Relaxed crystal structures

Sr2CrN3 (P-1), relaxed in r2SCAN:
{"group": "P-1", "cell": {"a": 5.717, "b": 5.952, "c": 6.644, "alpha": 72.94, "beta": 67.99, "gamma": 64.38}, "sites": [["Sr", "2i", 0.084, 0.1851, 0.1699], ["Sr", "2i", 0.3417, 0.557, 0.3031], ["Cr", "2i", 0.3617, 0.0575, 0.6819], ["N", "2i", 0.1327, 0.3541, 0.7372], ["N", "2i", 0.3089, 0.9162, 0.4923], ["N", "2i", 0.4004, 0.8377, 0.909]]}

LiSrGaN2 (P3m1), relaxed in r2SCAN:
{"group": "P3m1", "cell": {"a": 3.486, "c": 6.064}, "sites": [["Sr", "1a", 0, 0, 0], ["Li", "1b", "1/3", "2/3", 0.6628], ["N", "1b", "1/3", "2/3", 0.3133], ["Ga", "1c", "2/3", "1/3", 0.4315], ["N", "1c", "2/3", "1/3", 0.7445]]}

LiSrGaN2 (P2/m), relaxed in r2SCAN:
{"group": "P2/m", "cell": {"a": 6.192, "b": 3.435, "c": 6.088, "beta": 89.46}, "sites": [["Sr", "1a", 0, 0, 0], ["Sr", "1e", 0.5, 0.5, 0], ["Ga", "2m", 0.3271, 0, 0.6162], ["N", "2m", 0.3537, 0, 0.2932], ["N", "2n", 0.1764, 0.5, 0.7263], ["Li", "2n", 0.8376, 0.5, 0.6235]]}
